Relaxed structures from a DFT study of the step AsH3(g) → AsH2* + H* (at the two atoms of one dimer (bare Si and bare Si)) on clean Si(001)-2×1

They can include metastable forms, forms that only their symmetry keeps from distorting, and reference structures, such as a clean host or a free molecule. Many lattices were held, and may come from another functional. Learned potentials proposed many of the starting structures, and made any amorphous part.

A slab (1 As, 35 H and 112 Si atoms), relaxed in r2SCAN+rVV10 with the first 64 atoms held:
148
Lattice="15.3748 0 0 0 15.3748 0 0 0 21" pbc="T T F"
H 1.922 0.789 4.75
H 5.766 0.789 4.75
H 9.609 0.789 4.75
H 13.453 0.789 4.75
H 1.922 3.055 4.75
H 5.766 3.055 4.75
H 9.609 3.055 4.75
H 13.453 3.055 4.75
H 1.922 4.633 4.75
H 5.766 4.633 4.75
H 9.609 4.633 4.75
H 13.453 4.633 4.75
H 1.922 6.899 4.75
H 5.766 6.899 4.75
H 9.609 6.899 4.75
H 13.453 6.899 4.75
H 1.922 8.476 4.75
H 5.766 8.476 4.75
H 9.609 8.476 4.75
H 13.453 8.476 4.75
H 1.922 10.742 4.75
H 5.766 10.742 4.75
H 9.609 10.742 4.75
H 13.453 10.742 4.75
H 1.922 12.32 4.75
H 5.766 12.32 4.75
H 9.609 12.32 4.75
H 13.453 12.32 4.75
H 1.922 14.586 4.75
H 5.766 14.586 4.75
H 9.609 14.586 4.75
H 13.453 14.586 4.75
Si 1.922 1.922 5.718
Si 5.766 1.922 5.718
Si 9.609 1.922 5.718
Si 13.453 1.922 5.718
Si 1.922 5.766 5.718
Si 5.766 5.766 5.718
Si 9.609 5.766 5.718
Si 13.453 5.766 5.718
Si 1.922 9.609 5.718
Si 5.766 9.609 5.718
Si 9.609 9.609 5.718
Si 13.453 9.609 5.718
Si 1.922 13.453 5.718
Si 5.766 13.453 5.718
Si 9.609 13.453 5.718
Si 13.453 13.453 5.718
Si 0 1.922 7.077
Si 3.844 1.922 7.077
Si 7.687 1.922 7.077
Si 11.531 1.922 7.077
Si 0 5.766 7.077
Si 3.844 5.766 7.077
Si 7.687 5.766 7.077
Si 11.531 5.766 7.077
Si 0 9.609 7.077
Si 3.844 9.609 7.077
Si 7.687 9.609 7.077
Si 11.531 9.609 7.077
Si 0 13.453 7.077
Si 3.844 13.453 7.077
Si 7.687 13.453 7.077
Si 11.531 13.453 7.077
Si 3.861 0 8.436
Si 7.624 0 8.431
Si 11.544 0 8.435
Si 15.311 0 8.43
Si 3.904 3.842 8.429
Si 7.673 3.842 8.433
Si 11.588 3.844 8.436
Si 15.356 3.843 8.434
Si 3.86 7.687 8.434
Si 7.629 7.687 8.426
Si 11.558 7.687 8.427
Si 15.313 7.687 8.429
Si 3.904 11.532 8.429
Si 7.673 11.533 8.434
Si 11.588 11.53 8.436
Si 15.356 11.531 8.434
Si 1.89 0 9.687
Si 9.575 0 9.692
Si 1.952 3.844 9.687
Si 9.633 3.847 9.701
Si 1.891 7.687 9.688
Si 9.589 7.686 9.671
Si 1.951 11.531 9.688
Si 9.633 11.529 9.702
Si 5.74 0 9.892
Si 13.424 0 9.888
Si 5.792 3.837 9.881
Si 13.479 3.846 9.889
Si 5.743 7.687 9.882
Si 13.431 7.687 9.888
Si 5.792 11.538 9.881
Si 13.479 11.529 9.89
Si 1.923 1.922 11.012
Si 9.61 1.92 11.022
Si 1.922 5.765 11.014
Si 9.644 5.778 11.003
Si 1.922 9.609 11.014
Si 9.641 9.596 11
Si 1.923 13.453 11.013
Si 9.609 13.456 11.024
Si 5.77 1.922 11.301
Si 13.456 1.921 11.295
Si 5.758 5.761 11.28
Si 13.448 5.765 11.297
Si 5.757 9.614 11.281
Si 13.447 9.609 11.298
Si 5.77 13.453 11.301
Si 13.456 13.454 11.295
Si 0.109 1.814 12.546
Si 3.738 2.028 12.547
Si 3.739 5.657 12.545
Si 11.414 5.719 12.534
Si 7.801 5.806 12.502
Si 0.103 5.871 12.544
Si 0.103 9.502 12.545
Si 7.8 9.571 12.501
Si 3.738 9.72 12.546
Si 11.409 9.656 12.532
Si 3.738 13.348 12.547
Si 0.108 13.558 12.547
Si 7.796 1.806 12.563
Si 11.432 2.022 12.551
Si 11.432 13.354 12.553
Si 7.795 13.57 12.564
Si 2.853 0.001 13.282
Si 10.545 0 13.295
Si 0.989 3.845 13.28
Si 8.727 3.813 13.279
Si 2.861 7.688 13.277
Si 0.989 11.528 13.281
Si 8.726 11.563 13.281
Si 8.49 7.688 13.747
Si 10.894 7.687 13.729
Si 0.629 -0.001 14.004
Si 8.318 0.001 14.022
Si 3.215 3.843 14.003
Si 10.94 3.867 13.965
Si 0.635 7.686 13.996
Si 3.215 11.533 14.004
Si 10.94 11.508 13.965
H 7.918 7.688 15.124
H 13.149 7.764 15.462
As 11.709 7.825 15.964
H 11.655 6.31 16.124

A slab (1 As, 35 H and 112 Si atoms), relaxed in rev-vdW-DF2 with the first 64 atoms held:
148
Lattice="15.3748 0 0 0 15.3748 0 0 0 21" pbc="T T F"
H 1.922 0.789 4.75
H 5.766 0.789 4.75
H 9.609 0.789 4.75
H 13.453 0.789 4.75
H 1.922 3.055 4.75
H 5.766 3.055 4.75
H 9.609 3.055 4.75
H 13.453 3.055 4.75
H 1.922 4.633 4.75
H 5.766 4.633 4.75
H 9.609 4.633 4.75
H 13.453 4.633 4.75
H 1.922 6.899 4.75
H 5.766 6.899 4.75
H 9.609 6.899 4.75
H 13.453 6.899 4.75
H 1.922 8.476 4.75
H 5.766 8.476 4.75
H 9.609 8.476 4.75
H 13.453 8.476 4.75
H 1.922 10.742 4.75
H 5.766 10.742 4.75
H 9.609 10.742 4.75
H 13.453 10.742 4.75
H 1.922 12.32 4.75
H 5.766 12.32 4.75
H 9.609 12.32 4.75
H 13.453 12.32 4.75
H 1.922 14.586 4.75
H 5.766 14.586 4.75
H 9.609 14.586 4.75
H 13.453 14.586 4.75
Si 1.922 1.922 5.718
Si 5.766 1.922 5.718
Si 9.609 1.922 5.718
Si 13.453 1.922 5.718
Si 1.922 5.766 5.718
Si 5.766 5.766 5.718
Si 9.609 5.766 5.718
Si 13.453 5.766 5.718
Si 1.922 9.609 5.718
Si 5.766 9.609 5.718
Si 9.609 9.609 5.718
Si 13.453 9.609 5.718
Si 1.922 13.453 5.718
Si 5.766 13.453 5.718
Si 9.609 13.453 5.718
Si 13.453 13.453 5.718
Si 0 1.922 7.077
Si 3.844 1.922 7.077
Si 7.687 1.922 7.077
Si 11.531 1.922 7.077
Si 0 5.766 7.077
Si 3.844 5.766 7.077
Si 7.687 5.766 7.077
Si 11.531 5.766 7.077
Si 0 9.609 7.077
Si 3.844 9.609 7.077
Si 7.687 9.609 7.077
Si 11.531 9.609 7.077
Si 0 13.453 7.077
Si 3.844 13.453 7.077
Si 7.687 13.453 7.077
Si 11.531 13.453 7.077
Si 3.862 0 8.448
Si 7.623 0 8.444
Si 11.544 0 8.446
Si 15.31 0 8.443
Si 3.904 3.842 8.442
Si 7.673 3.842 8.445
Si 11.588 3.844 8.449
Si 15.355 3.843 8.445
Si 3.86 7.687 8.445
Si 7.629 7.687 8.438
Si 11.558 7.687 8.438
Si 15.312 7.687 8.442
Si 3.903 11.532 8.442
Si 7.672 11.533 8.445
Si 11.587 11.531 8.449
Si 15.355 11.531 8.446
Si 1.891 0 9.712
Si 9.576 0 9.717
Si 1.95 3.844 9.712
Si 9.631 3.846 9.726
Si 1.892 7.687 9.714
Si 9.589 7.686 9.696
Si 1.949 11.53 9.713
Si 9.631 11.53 9.726
Si 5.739 0 9.913
Si 13.423 0 9.907
Si 5.794 3.837 9.901
Si 13.48 3.846 9.909
Si 5.743 7.687 9.901
Si 13.431 7.687 9.908
Si 5.793 11.539 9.901
Si 13.479 11.528 9.909
Si 1.923 1.922 11.048
Si 9.642 5.777 11.039
Si 9.639 9.597 11.035
Si 1.923 13.452 11.049
Si 9.611 1.919 11.059
Si 1.922 5.765 11.052
Si 1.921 9.609 11.051
Si 9.61 13.457 11.061
Si 5.771 1.923 11.33
Si 13.456 1.921 11.321
Si 5.757 5.761 11.307
Si 13.448 5.765 11.324
Si 5.756 9.615 11.307
Si 13.447 9.609 11.325
Si 5.771 13.452 11.329
Si 13.456 13.454 11.32
Si 7.795 5.805 12.545
Si 7.794 9.572 12.544
Si 0.103 1.805 12.591
Si 7.792 1.796 12.609
Si 3.743 2.039 12.591
Si 11.438 2.031 12.596
Si 3.744 5.647 12.591
Si 11.417 5.708 12.576
Si 0.097 5.88 12.59
Si 0.097 9.492 12.59
Si 3.743 9.73 12.591
Si 11.412 9.667 12.572
Si 3.744 13.338 12.592
Si 11.439 13.346 12.597
Si 0.103 13.567 12.591
Si 7.791 13.581 12.61
Si 2.852 0.001 13.327
Si 10.544 0.001 13.342
Si 0.99 3.844 13.326
Si 8.735 3.808 13.329
Si 2.859 7.688 13.324
Si 0.99 11.528 13.327
Si 8.734 11.568 13.331
Si 8.491 7.689 13.8
Si 10.905 7.688 13.77
Si 0.612 -0.001 14.092
Si 8.301 0.001 14.113
Si 3.232 3.843 14.093
Si 10.965 3.868 14.056
Si 0.618 7.686 14.087
Si 3.232 11.534 14.094
Si 10.964 11.508 14.054
H 7.912 7.688 15.189
H 13.192 7.747 15.49
As 11.745 7.826 16.019
H 11.682 6.294 16.171

A slab (1 As, 35 H and 112 Si atoms), relaxed in PBEsol with the first 64 atoms held:
148
Lattice="15.3748 0 0 0 15.3748 0 0 0 21" pbc="T T F"
H 1.922 0.789 4.75
H 5.766 0.789 4.75
H 9.609 0.789 4.75
H 13.453 0.789 4.75
H 1.922 3.055 4.75
H 5.766 3.055 4.75
H 9.609 3.055 4.75
H 13.453 3.055 4.75
H 1.922 4.633 4.75
H 5.766 4.633 4.75
H 9.609 4.633 4.75
H 13.453 4.633 4.75
H 1.922 6.899 4.75
H 5.766 6.899 4.75
H 9.609 6.899 4.75
H 13.453 6.899 4.75
H 1.922 8.476 4.75
H 5.766 8.476 4.75
H 9.609 8.476 4.75
H 13.453 8.476 4.75
H 1.922 10.742 4.75
H 5.766 10.742 4.75
H 9.609 10.742 4.75
H 13.453 10.742 4.75
H 1.922 12.32 4.75
H 5.766 12.32 4.75
H 9.609 12.32 4.75
H 13.453 12.32 4.75
H 1.922 14.586 4.75
H 5.766 14.586 4.75
H 9.609 14.586 4.75
H 13.453 14.586 4.75
Si 1.922 1.922 5.718
Si 5.766 1.922 5.718
Si 9.609 1.922 5.718
Si 13.453 1.922 5.718
Si 1.922 5.766 5.718
Si 5.766 5.766 5.718
Si 9.609 5.766 5.718
Si 13.453 5.766 5.718
Si 1.922 9.609 5.718
Si 5.766 9.609 5.718
Si 9.609 9.609 5.718
Si 13.453 9.609 5.718
Si 1.922 13.453 5.718
Si 5.766 13.453 5.718
Si 9.609 13.453 5.718
Si 13.453 13.453 5.718
Si 0 1.922 7.077
Si 3.844 1.922 7.077
Si 7.687 1.922 7.077
Si 11.531 1.922 7.077
Si 0 5.766 7.077
Si 3.844 5.766 7.077
Si 7.687 5.766 7.077
Si 11.531 5.766 7.077
Si 0 9.609 7.077
Si 3.844 9.609 7.077
Si 7.687 9.609 7.077
Si 11.531 9.609 7.077
Si 0 13.453 7.077
Si 3.844 13.453 7.077
Si 7.687 13.453 7.077
Si 11.531 13.453 7.077
Si 3.86 0 8.435
Si 7.618 0 8.432
Si 11.543 0 8.434
Si 15.305 0 8.43
Si 3.909 3.842 8.43
Si 7.673 3.842 8.433
Si 11.591 3.844 8.436
Si 15.356 3.843 8.433
Si 3.859 7.687 8.433
Si 7.623 7.687 8.427
Si 11.558 7.687 8.425
Si 15.306 7.687 8.429
Si 3.909 11.533 8.429
Si 7.673 11.533 8.433
Si 11.591 11.531 8.436
Si 15.356 11.531 8.433
Si 1.888 -0.001 9.687
Si 9.573 0.001 9.692
Si 1.953 3.844 9.687
Si 9.633 3.846 9.702
Si 1.889 7.687 9.687
Si 9.587 7.687 9.669
Si 1.952 11.531 9.687
Si 9.634 11.53 9.704
Si 5.735 0 9.894
Si 13.419 0 9.887
Si 5.796 3.837 9.882
Si 13.483 3.845 9.888
Si 5.738 7.687 9.882
Si 13.426 7.687 9.888
Si 5.796 11.538 9.882
Si 13.482 11.529 9.889
Si 1.924 1.922 11.015
Si 9.613 1.92 11.027
Si 1.921 5.766 11.017
Si 9.64 5.778 11.004
Si 1.921 9.608 11.016
Si 9.639 9.596 11.002
Si 1.924 13.452 11.016
Si 9.611 13.458 11.029
Si 5.771 1.923 11.3
Si 13.456 1.921 11.29
Si 5.753 5.762 11.277
Si 13.446 5.764 11.29
Si 5.751 9.613 11.278
Si 13.445 9.61 11.293
Si 5.77 13.453 11.299
Si 13.456 13.454 11.289
Si 0.105 1.796 12.545
Si 3.742 2.048 12.546
Si 3.738 5.643 12.548
Si 11.414 5.703 12.529
Si 7.794 5.809 12.499
Si 0.097 5.887 12.54
Si 0.097 9.485 12.54
Si 7.793 9.568 12.497
Si 3.737 9.736 12.549
Si 11.411 9.673 12.53
Si 3.742 13.33 12.547
Si 0.105 13.575 12.545
Si 7.795 1.788 12.564
Si 11.437 2.042 12.554
Si 11.437 13.34 12.552
Si 7.792 13.591 12.564
Si 2.842 0.001 13.233
Si 1.001 3.845 13.231
Si 8.75 3.806 13.23
Si 2.837 7.689 13.237
Si 1.001 11.528 13.232
Si 8.747 11.572 13.229
Si 10.532 0.003 13.251
Si 8.507 7.689 13.739
Si 10.908 7.687 13.711
Si 0.633 -0.001 14.029
Si 3.21 3.844 14.03
Si 10.947 3.873 13.997
Si 0.621 7.686 14.026
Si 3.211 11.534 14.032
Si 10.944 11.509 13.992
Si 8.32 0.002 14.053
H 7.935 7.688 15.132
H 13.172 7.702 15.422
As 11.727 7.791 15.949
H 11.645 6.259 16.058
